Relaxed structures from a DFT study of N on O's site in a stack of amorphous SiO2 between Ru(0001) electrodes with 1.1 more O per nm²

They can include metastable forms and reference structures, such as a clean host or a free molecule. Learned potentials proposed many of the starting structures, and made any amorphous part.

A periodic cell (O74Ru75Si36), relaxed in r2SCAN:
185
Lattice="9.7515 0 0 0.3751 9.7442 0 0.5397 -0.2174 29.5115" pbc="T T T"
Ru 9.565 0.393 0.032
Ru 7.669 2.402 0.024
Ru 3.196 3.711 0.005
Ru 5.82 4.341 0.024
Ru 1.359 5.646 0.021
Ru 3.893 6.238 0
Ru 6.569 6.898 0.035
Ru 9.2 7.592 0.04
Ru 4.703 8.821 0.025
Ru 2.061 8.272 0.06
Ru 7.325 9.504 0.051
Ru 3.924 0.655 2.044
Ru 6.55 1.309 2.039
Ru 2.054 2.607 2.028
Ru 4.676 3.244 2.044
Ru 1.301 0.019 2.078
Ru 9.188 1.949 2.072
Ru 7.306 3.901 2.061
Ru 9.929 4.542 2.066
Ru 2.806 5.191 2.089
Ru 5.436 5.849 2.058
Ru 8.05 6.498 2.068
Ru 0.898 7.128 2.103
Ru 3.572 7.788 2.087
Ru 6.192 8.442 2.087
Ru 8.817 9.096 2.08
Ru 9.56 0.446 4.212
Ru 2.443 1.098 4.209
Ru 5.065 1.733 4.203
Ru 7.681 2.382 4.218
Ru 0.56 3.037 4.218
Ru 3.186 3.675 4.215
Ru 5.806 4.326 4.215
Ru 8.438 4.986 4.216
Ru 1.306 5.625 4.211
Ru 3.939 6.279 4.216
Ru 6.558 6.929 4.224
Ru 9.191 7.587 4.227
Ru 2.061 8.232 4.208
Ru 4.69 8.886 4.209
Ru 7.31 9.537 4.223
Ru 1.306 -0.002 6.347
Ru 5.409 5.836 6.342
Ru 8.073 6.486 6.336
Ru 0.944 7.136 6.348
Ru 8.805 9.105 6.345
Ru 3.93 0.647 6.365
Ru 6.549 1.298 6.376
Ru 9.177 1.955 6.366
Ru 2.049 2.601 6.357
Ru 4.678 3.233 6.381
Ru 7.312 3.895 6.363
Ru 9.926 4.54 6.369
Ru 2.797 5.192 6.364
Ru 3.554 7.802 6.353
Ru 6.168 8.462 6.365
Ru 9.572 0.48 8.394
Ru 2.436 1.084 8.419
Ru 5.039 1.722 8.418
Ru 7.688 2.363 8.418
Ru 0.548 3.042 8.419
Ru 3.166 3.68 8.417
Ru 5.771 4.31 8.408
Ru 1.319 5.627 8.413
Ru 3.883 6.271 8.406
Ru 6.535 6.874 8.358
Ru 9.184 7.638 8.395
Ru 2.083 8.233 8.408
Ru 4.641 8.881 8.415
Ru 8.396 4.996 8.456
Ru 7.352 9.503 8.469
O 7.254 5.804 10.115
O 8.235 8.297 10.159
Si 7.778 7.022 11.072
O 9.062 6.493 11.921
O 6.588 7.474 12.062
O 2.057 0.897 12.625
O 4.898 9.397 12.667
O 0.718 8.508 12.848
O 1.767 6.133 12.936
Si 10.13 6.935 13.029
O 4.302 6.726 13.116
Si 5.43 7.893 13.074
Si 3.43 0.519 13.483
Si 1.567 9.625 13.611
Si 3.088 5.938 13.848
O 3.286 4.331 13.934
O 3.954 1.811 14.314
O 2.952 9.172 14.403
O 9.527 6.673 14.505
O 6.037 8.096 14.547
O 9.988 0.601 14.661
O 7.301 5.05 14.661
O 8.767 2.76 14.897
Si 3.252 3.125 15.012
O 1.721 2.704 15.45
Si 8.408 6.035 15.443
O 2.86 6.505 15.361
Si 10.019 1.946 15.539
Si 7.783 3.795 15.629
Si 6.268 7.799 16.098
O 4.145 3.7 16.256
O 7.746 7.205 16.303
O 6.578 3.019 16.399
O 8.831 4.814 16.441
O 5.183 6.69 16.62
Si 3.556 6.877 16.762
O 6.306 9.216 16.868
O 9.611 1.537 17.051
O 3.481 8.421 17.269
Si 5.305 3.418 17.377
O 2.838 5.989 17.935
Si 8.777 1.78 18.414
O 4.402 2.556 18.436
Si 6.622 9.58 18.411
O 7.305 1.059 18.487
O 8.502 3.357 18.513
O 6.079 4.358 18.487
Si 3.811 8.842 18.812
O 4.765 -0.002 19.062
O 2.149 -0.045 19.187
O 7.263 8.346 19.18
Si 7.502 4.338 19.299
O 7.923 5.875 19.318
O 9.719 1.348 19.638
Si 3.07 6.102 19.558
O 3.988 7.457 19.686
Si 3.831 3.054 19.886
O 3.669 4.666 19.973
Si 7.862 7.245 20.143
Si 1.453 1.013 20.165
O 2.402 2.341 20.212
O 9.382 7.637 20.468
O 1.843 6.349 20.577
O 7.669 3.82 20.844
O 4.945 2.702 21.014
O 1.235 0.229 21.537
Si 10.309 6.76 21.457
O 7.039 7.097 21.545
O 9.573 5.388 21.943
Si 8.607 4.091 22.14
O 3.793 0.935 22.451
Si 4.822 2.186 22.528
O 9.507 2.805 22.619
O 0.764 7.753 22.73
Si 1.508 9.193 22.927
Si 6.903 7.792 23.004
O 6.171 1.556 23.149
O 7.944 9.066 23.066
O 5.424 8.422 23.171
O 7.557 4.32 23.334
O 4.294 3.391 23.479
O 2.913 8.65 23.489
Si 4.268 9.472 23.528
O 0.681 0.636 23.955
Si 7.115 0.569 24.019
Si 9.648 2.057 24.075
O 7.118 6.714 24.197
O 8.21 1.569 24.623
Si 7.23 5.16 24.661
O 4.046 0.52 24.933
Si 4.361 4.056 24.953
O 3.403 5.334 25.094
O 10.239 3.105 25.168
O 6.842 9.5 25.25
O 5.862 4.555 25.283
O 8.376 4.941 25.766
O 3.819 2.936 26.029
Si 9.782 4.279 26.234
O 1.083 5.519 26.206
Si 4.007 1.369 26.294
O 2.858 7.602 26.314
Si 2.625 5.98 26.369
Si 6.505 9.45 26.818
O 5.452 1.211 27.095
O 2.89 0.533 27.163
O 5.202 8.478 27.2
Si 3.493 8.594 27.463
O 7.84 9.087 27.576
O 9.641 3.653 27.729
O 3.189 5.386 27.785
Ru 2.931 0.88 29.496
Ru 5.582 1.546 29.477
Ru 1.052 2.846 29.492
Ru 8.984 4.74 29.49

A periodic cell (NO73Ru75Si36, net moment 1.1 μB), relaxed in HSE06:
185
Lattice="9.7515 0 0 0.3751 9.7442 0 0.5397 -0.2174 29.5115" pbc="T T T"
Ru 2.282 1.176 0.018
Ru 0.39 3.179 0.023
Ru 3.082 3.834 0.042
Ru 8.339 5.029 0.024
Ru 3.748 6.333 0.041
Ru 9.463 0.488 0.061
Ru 7.577 2.523 0.051
Ru 5.706 4.441 0.053
Ru 1.264 5.737 0.066
Ru 6.481 7.022 0.066
Ru 9.072 7.695 0.068
Ru 1.966 8.359 0.127
Ru 4.583 8.914 0.064
Ru 7.208 9.6 0.087
Ru 3.823 0.749 2.049
Ru 6.443 1.416 2.039
Ru 1.944 2.709 2.033
Ru 4.575 3.348 2.045
Ru 1.189 0.123 2.103
Ru 9.083 2.043 2.078
Ru 7.187 4.007 2.07
Ru 9.819 4.647 2.073
Ru 2.7 5.293 2.099
Ru 5.33 5.947 2.062
Ru 7.947 6.595 2.079
Ru 0.784 7.226 2.12
Ru 3.472 7.888 2.114
Ru 6.086 8.545 2.094
Ru 8.713 9.196 2.086
Ru 9.451 0.556 4.196
Ru 2.35 1.205 4.187
Ru 4.964 1.841 4.178
Ru 7.582 2.482 4.202
Ru 0.46 3.135 4.202
Ru 3.084 3.781 4.192
Ru 5.703 4.438 4.199
Ru 8.337 5.085 4.205
Ru 1.204 5.73 4.203
Ru 3.849 6.376 4.199
Ru 6.456 7.03 4.209
Ru 9.096 7.677 4.216
Ru 1.95 8.326 4.198
Ru 4.593 8.997 4.191
Ru 7.204 9.646 4.204
Ru 1.208 0.102 6.302
Ru 3.84 0.748 6.306
Ru 6.447 1.413 6.349
Ru 9.086 2.058 6.31
Ru 1.946 2.709 6.305
Ru 4.584 3.35 6.326
Ru 7.204 3.998 6.314
Ru 9.822 4.646 6.33
Ru 2.708 5.301 6.334
Ru 5.325 5.949 6.325
Ru 7.968 6.58 6.304
Ru 0.848 7.255 6.311
Ru 3.458 7.911 6.312
Ru 6.063 8.556 6.302
Ru 8.724 9.209 6.304
Ru 9.487 0.549 8.334
Ru 2.335 1.194 8.335
Ru 4.958 1.861 8.346
Ru 0.505 3.143 8.349
Ru 3.064 3.803 8.339
Ru 1.261 5.717 8.348
Ru 3.8 6.37 8.341
Ru 6.53 7.091 8.334
Ru 9.035 7.722 8.318
Ru 1.986 8.356 8.348
Ru 7.234 9.633 8.342
Ru 7.578 2.471 8.356
Ru 5.669 4.41 8.36
Ru 8.312 5.061 8.389
Ru 4.541 8.985 8.352
O 7.8 7.806 9.987
O 8.082 5.197 10.334
Si 8.07 6.612 11.105
O 9.521 6.841 11.82
O 6.835 6.71 12.142
O 5.487 8.941 12.595
O 2.68 0.573 12.814
O 4.314 6.52 12.988
O 1.835 5.656 13.103
Si 0.699 6.833 13.141
Si 5.695 7.374 13.059
O 1.489 8.232 13.296
Si 4.181 0.231 13.432
Si 3.295 5.589 13.85
O 4.93 1.594 13.885
O 4 4.13 13.988
Si 2.355 9.372 13.995
O 9.431 6.766 14.392
O 6.213 7.35 14.571
O 3.855 9.026 14.601
O 0.414 2.75 14.704
O 7.981 4.463 14.717
Si 4.351 2.795 14.852
O 1.148 0.366 15.161
O 2.957 6.153 15.333
O 2.961 2.243 15.425
Si 8.695 5.807 15.433
Si 9.036 3.527 15.546
Si 1.43 1.89 15.648
O 5.356 3.049 16.09
O 9.753 4.86 16.228
Si 6.285 7.264 16.171
O 7.723 6.576 16.441
O 8.476 2.516 16.698
O 5.083 6.372 16.796
Si 3.459 6.534 16.81
O 6.283 8.736 16.793
O 1.143 2.248 17.207
O 3.12 8.07 17.198
Si 5.637 2.754 17.683
N 6.425 1.315 18.047
Si 9.488 2.51 18.01
O 2.71 5.66 17.966
Si 6.223 9.509 18.216
O 6.519 3.941 18.346
O 4.188 2.832 18.429
O 9.153 3.932 18.724
Si 3.42 8.628 18.692
O 4.69 9.585 18.74
O 2.149 9.474 19.141
O 9.588 1.451 19.233
Si 7.708 4.414 19.306
O 6.988 8.611 19.317
O 7.483 6 19.382
Si 2.806 5.968 19.576
O 3.708 7.327 19.647
Si 3.623 3.052 19.911
Si 1.2 0.966 19.984
O 2.254 2.2 20.106
O 3.378 4.621 20.225
Si 7.544 7.395 20.168
O 9.095 7.681 20.448
O 1.511 6.345 20.456
O 7.713 3.816 20.824
O 4.762 2.663 21.015
O 0.865 0.368 21.436
Si 10.066 6.833 21.405
O 6.78 7.22 21.6
O 9.39 5.499 22.032
Si 8.502 4.157 22.181
O 3.588 1.046 22.571
Si 4.659 2.254 22.555
O 10.333 7.855 22.638
O 9.424 2.925 22.721
Si 1.303 9.299 22.816
Si 6.698 7.864 23.069
O 5.986 1.616 23.218
O 7.755 9.118 23.15
O 7.378 4.374 23.317
O 5.234 8.504 23.293
O 2.71 8.736 23.367
O 4.171 3.498 23.482
Si 4.056 9.54 23.582
O 0.53 0.692 23.924
Si 6.945 0.639 24.069
Si 9.517 2.106 24.122
O 6.939 6.759 24.237
O 8.066 1.626 24.643
Si 7.091 5.201 24.659
O 3.8 0.493 25.046
Si 4.243 4.111 24.971
O 3.301 5.395 25.166
O 6.291 -0.129 25.328
O 10.109 3.096 25.277
O 5.747 4.58 25.324
O 8.268 4.983 25.742
O 3.684 2.974 26.025
Si 3.84 1.42 26.349
Si 9.647 4.318 26.273
O 0.973 5.537 26.269
Si 2.505 6.029 26.424
O 2.731 7.655 26.375
Si 6.354 9.541 26.89
O 5.281 1.291 27.177
O 2.746 0.611 27.285
O 5.06 8.564 27.313
Si 3.344 8.653 27.526
O 7.693 9.162 27.633
O 9.468 3.737 27.792
O 3.071 5.455 27.855
Ru 5.462 1.633 29.504

A periodic cell (NO73Ru75Si36, net moment 2.3 μB), relaxed in HSE06:
185
Lattice="9.7515 0 0 0.3751 9.7442 0 0.5397 -0.2174 29.5115" pbc="T T T"
Ru 5.012 1.766 0.023
Ru 0.474 3.11 0.044
Ru 9.55 0.41 0.09
Ru 2.377 1.106 0.051
Ru 7.671 2.449 0.081
Ru 3.169 3.757 0.07
Ru 5.799 4.374 0.087
Ru 8.423 4.951 0.055
Ru 1.353 5.662 0.099
Ru 3.832 6.264 0.081
Ru 6.567 6.941 0.097
Ru 9.173 7.622 0.102
Ru 4.678 8.839 0.094
Ru 7.299 9.524 0.121
Ru 2.059 8.295 0.152
Ru 1.28 0.047 2.134
Ru 3.912 0.677 2.08
Ru 6.53 1.337 2.069
Ru 9.17 1.964 2.115
Ru 2.034 2.633 2.063
Ru 4.66 3.267 2.078
Ru 7.281 3.929 2.104
Ru 9.905 4.566 2.105
Ru 2.787 5.212 2.132
Ru 5.416 5.874 2.099
Ru 8.036 6.518 2.112
Ru 3.557 7.809 2.14
Ru 6.178 8.465 2.133
Ru 8.801 9.122 2.116
Ru 0.877 7.15 2.154
Ru 9.538 0.471 4.229
Ru 2.437 1.125 4.227
Ru 5.05 1.761 4.215
Ru 7.668 2.397 4.235
Ru 0.547 3.057 4.231
Ru 3.174 3.691 4.23
Ru 5.779 4.35 4.232
Ru 8.427 5.005 4.241
Ru 1.286 5.649 4.232
Ru 3.93 6.3 4.239
Ru 6.542 6.954 4.24
Ru 9.182 7.606 4.246
Ru 2.043 8.248 4.227
Ru 4.678 8.912 4.221
Ru 7.294 9.563 4.241
Ru 1.291 0.009 6.334
Ru 2.036 2.626 6.346
Ru 7.3 3.9 6.339
Ru 5.403 5.861 6.345
Ru 8.064 6.504 6.325
Ru 0.932 7.155 6.346
Ru 8.796 9.126 6.343
Ru 3.929 0.664 6.36
Ru 6.529 1.314 6.38
Ru 9.163 1.974 6.36
Ru 4.663 3.248 6.382
Ru 9.918 4.551 6.36
Ru 2.78 5.205 6.361
Ru 3.545 7.825 6.354
Ru 6.151 8.479 6.362
Ru 6.575 6.884 8.335
Ru 9.559 0.483 8.359
Ru 2.419 1.093 8.378
Ru 5.027 1.741 8.396
Ru 7.689 2.375 8.393
Ru 0.543 3.065 8.386
Ru 3.146 3.701 8.385
Ru 5.779 4.361 8.377
Ru 8.373 5 8.408
Ru 1.316 5.645 8.382
Ru 3.858 6.278 8.365
Ru 9.138 7.648 8.358
Ru 2.083 8.245 8.376
Ru 4.614 8.906 8.389
Ru 7.358 9.497 8.442
O 7.296 5.708 10.042
O 8.168 8.18 10.094
Si 7.82 6.895 11.081
O 9.169 6.433 11.842
O 6.609 7.237 12.057
O 2.151 0.77 12.404
O 4.905 9.139 12.451
O 0.924 8.407 12.628
O 1.768 5.906 13.022
Si 10.238 6.888 12.986
Si 5.416 7.691 13.047
O 4.297 6.521 13.106
Si 3.521 0.376 13.264
Si 1.647 9.577 13.461
Si 3.118 5.749 13.941
O 4.146 1.666 13.965
O 3.46 4.195 14.178
O 3.02 9.135 14.261
O 9.563 6.976 14.435
O 0.299 0.586 14.471
O 7.61 5.13 14.502
O 5.977 8.017 14.502
O 9.237 2.97 14.708
Si 3.581 2.799 15.036
Si 0.468 1.9 15.43
Si 8.538 6.185 15.38
O 2.837 6.461 15.366
O 2.041 2.357 15.46
Si 8.167 3.905 15.487
Si 6.208 7.749 16.076
O 4.661 2.923 16.195
O 7.054 3.133 16.28
O 9.125 5.003 16.318
O 7.717 7.232 16.254
O 5.142 6.631 16.594
Si 3.524 6.804 16.783
O 6.156 9.148 16.84
O 9.576 1.596 16.881
O 3.396 8.338 17.286
Si 5.813 2.83 17.479
O 2.797 5.896 17.926
N 6.935 1.461 18.165
Si 8.656 1.889 18.215
Si 6.144 -0.038 18.33
O 4.455 2.46 18.486
O 8.734 3.49 18.533
O 6.22 4.12 18.47
Si 3.736 8.749 18.828
O 4.687 -0.117 19.072
O 7.405 8.615 19.132
Si 7.589 4.375 19.257
O 7.723 5.981 19.283
O 2.429 9.548 19.263
O 9.582 1.233 19.407
Si 3.025 6.01 19.546
O 3.943 7.356 19.68
Si 3.787 2.979 19.822
Si 1.307 0.994 20.031
O 3.608 4.589 19.985
Si 7.812 7.383 20.049
O 2.311 2.282 20.07
O 9.358 7.604 20.403
O 1.8 6.298 20.573
O 7.754 3.898 20.831
O 4.821 2.67 21.07
Si 10.283 6.787 21.423
O 1.071 0.392 21.517
O 6.977 7.3 21.472
O 9.558 5.467 22.043
Si 8.613 4.159 22.153
O 3.641 1.051 22.648
Si 4.716 2.253 22.585
O 9.503 2.891 22.695
O 10.469 7.841 22.655
Si 1.433 9.288 22.861
Si 6.838 7.883 22.96
O 7.871 9.15 23.125
O 5.365 8.51 23.226
O 6.03 1.607 23.289
O 7.525 4.355 23.339
O 4.245 3.499 23.525
O 2.821 8.713 23.478
Si 4.179 9.514 23.6
O 0.615 0.676 23.974
Si 7.04 0.633 24.076
Si 9.599 2.097 24.108
O 7.065 6.769 24.135
Si 7.205 5.232 24.629
O 8.148 1.632 24.654
Si 4.362 4.103 25
O 3.965 0.423 25.099
O 3.377 5.349 25.23
O 10.169 3.111 25.272
O 5.851 4.638 25.315
O 6.446 -0.18 25.352
O 8.35 5.033 25.767
O 3.865 2.941 26.076
Si 9.704 4.309 26.283
Si 3.989 1.38 26.372
O 1.052 5.512 26.357
O 2.822 7.613 26.439
Si 2.587 5.988 26.476
Si 6.48 9.474 26.899
O 5.418 1.221 27.233
O 2.883 0.58 27.323
O 5.178 8.504 27.35
Si 3.466 8.623 27.55
O 7.795 9.071 27.681
O 9.518 3.7 27.809
O 3.166 5.405 27.909

A periodic cell (O74Ru75Si36, net moment 2.4 μB), relaxed in HSE06:
185
Lattice="9.7515 0 0 0.3751 9.7442 0 0.5397 -0.2174 29.5115" pbc="T T T"
Ru 2.398 1.094 0.017
Ru 5.043 1.756 -0.002
Ru 0.505 3.088 0.018
Ru 3.195 3.731 0.043
Ru 8.452 4.935 0.022
Ru 3.859 6.245 0.043
Ru 9.576 0.395 0.061
Ru 7.686 2.421 0.059
Ru 5.823 4.355 0.056
Ru 1.376 5.643 0.06
Ru 6.589 6.918 0.062
Ru 9.197 7.605 0.067
Ru 2.08 8.275 0.115
Ru 4.707 8.822 0.057
Ru 7.328 9.507 0.086
Ru 3.931 0.656 2.048
Ru 6.552 1.318 2.041
Ru 2.056 2.616 2.036
Ru 4.68 3.252 2.049
Ru 1.3 0.031 2.1
Ru 9.191 1.947 2.086
Ru 7.301 3.91 2.071
Ru 9.929 4.549 2.072
Ru 2.807 5.195 2.098
Ru 5.434 5.856 2.068
Ru 8.058 6.499 2.073
Ru 0.896 7.133 2.119
Ru 3.581 7.793 2.104
Ru 6.197 8.449 2.098
Ru 8.823 9.102 2.084
Ru 9.556 0.454 4.198
Ru 2.454 1.11 4.193
Ru 5.069 1.743 4.184
Ru 7.685 2.386 4.203
Ru 0.563 3.043 4.201
Ru 3.189 3.678 4.2
Ru 5.802 4.332 4.197
Ru 8.443 4.99 4.208
Ru 1.304 5.633 4.199
Ru 3.944 6.282 4.203
Ru 6.561 6.939 4.201
Ru 9.201 7.59 4.213
Ru 2.06 8.232 4.19
Ru 4.697 8.895 4.188
Ru 7.313 9.549 4.204
Ru 1.307 -0.005 6.296
Ru 3.941 0.647 6.314
Ru 6.546 1.305 6.341
Ru 9.176 1.965 6.322
Ru 2.047 2.614 6.308
Ru 4.68 3.235 6.343
Ru 7.313 3.892 6.308
Ru 9.925 4.54 6.334
Ru 2.79 5.194 6.324
Ru 5.412 5.844 6.298
Ru 8.079 6.491 6.289
Ru 0.945 7.14 6.313
Ru 3.56 7.814 6.309
Ru 6.164 8.47 6.316
Ru 8.806 9.113 6.303
Ru 9.577 0.466 8.322
Ru 2.437 1.081 8.337
Ru 5.773 4.344 8.333
Ru 1.326 5.625 8.348
Ru 3.878 6.258 8.326
Ru 6.572 6.866 8.281
Ru 9.162 7.647 8.326
Ru 2.097 8.241 8.338
Ru 5.043 1.723 8.36
Ru 7.702 2.374 8.361
Ru 0.564 3.05 8.354
Ru 3.162 3.698 8.35
Ru 8.385 5.016 8.389
Ru 4.632 8.891 8.353
Ru 7.375 9.492 8.404
O 7.261 5.841 10.038
O 8.248 8.322 10.094
Si 7.782 7.052 11.007
O 9.059 6.515 11.863
O 6.581 7.487 12
O 2.025 0.865 12.613
O 4.879 9.389 12.635
O 1.774 6.124 12.902
O 0.696 8.48 12.882
Si 10.121 6.901 12.998
Si 5.431 7.891 13.031
O 4.306 6.719 13.094
Si 3.411 0.507 13.454
Si 1.556 9.6 13.62
Si 3.088 5.937 13.828
O 3.288 4.334 13.945
O 3.93 1.806 14.275
O 2.954 9.163 14.387
O 9.51 6.563 14.451
O 6.046 8.096 14.499
O 7.273 4.974 14.644
O 9.997 0.573 14.686
O 8.744 2.705 14.902
Si 3.243 3.112 15.003
O 2.851 6.515 15.336
O 1.708 2.698 15.431
Si 8.385 5.966 15.402
Si 10.018 1.928 15.543
Si 7.754 3.736 15.627
Si 6.275 7.786 16.048
O 7.739 7.16 16.235
O 4.134 3.645 16.264
O 6.557 2.973 16.414
O 8.793 4.764 16.427
O 5.17 6.704 16.575
Si 3.547 6.886 16.738
O 6.345 9.185 16.839
O 9.63 1.542 17.063
O 3.464 8.422 17.257
Si 5.292 3.385 17.392
O 2.842 5.99 17.913
Si 8.787 1.761 18.422
Si 6.642 9.546 18.385
O 7.33 1.018 18.473
O 4.392 2.549 18.469
O 8.495 3.334 18.543
O 6.081 4.324 18.495
Si 3.818 8.834 18.795
O 4.781 -0.021 19.014
O 2.173 -0.048 19.207
O 7.255 8.317 19.179
Si 7.494 4.313 19.326
O 7.885 5.856 19.364
Si 3.066 6.104 19.536
O 9.729 1.321 19.64
O 3.993 7.448 19.661
Si 3.818 3.059 19.91
O 3.655 4.67 19.965
Si 1.463 1.007 20.173
O 2.39 2.346 20.222
Si 7.842 7.237 20.169
O 1.838 6.363 20.548
O 9.364 7.624 20.474
O 7.678 3.804 20.872
O 4.91 2.713 21.06
Si 10.316 6.762 21.448
O 1.254 0.243 21.555
O 7.026 7.134 21.577
O 9.593 5.388 21.937
Si 8.62 4.102 22.159
O 3.772 0.966 22.537
Si 4.809 2.207 22.579
O 9.514 2.826 22.66
O 0.784 7.761 22.712
Si 1.511 9.205 22.939
Si 6.888 7.814 23.042
O 7.928 9.081 23.122
O 6.153 1.566 23.198
O 5.414 8.45 23.221
O 7.577 4.362 23.35
O 4.305 3.421 23.525
O 2.903 8.672 23.539
Si 4.258 9.492 23.596
O 0.657 0.639 23.963
Si 7.101 0.584 24.069
Si 9.643 2.066 24.107
O 7.106 6.732 24.228
O 8.202 1.587 24.649
Si 7.251 5.181 24.686
O 4.037 0.509 25.017
Si 4.392 4.066 25.005
O 10.234 3.099 25.214
O 3.444 5.345 25.166
O 5.897 4.556 25.317
O 6.837 9.532 25.314
O 8.406 4.971 25.781
O 3.857 2.937 26.073
O 1.114 5.509 26.245
Si 9.794 4.288 26.271
Si 4.019 1.375 26.366
Si 2.647 5.987 26.428
O 2.88 7.608 26.372
Si 6.514 9.463 26.886
O 2.906 0.548 27.25
O 5.46 1.221 27.176
O 5.21 8.496 27.288
Si 3.494 8.597 27.532
O 7.852 9.084 27.623
O 9.635 3.675 27.769
O 3.201 5.394 27.847
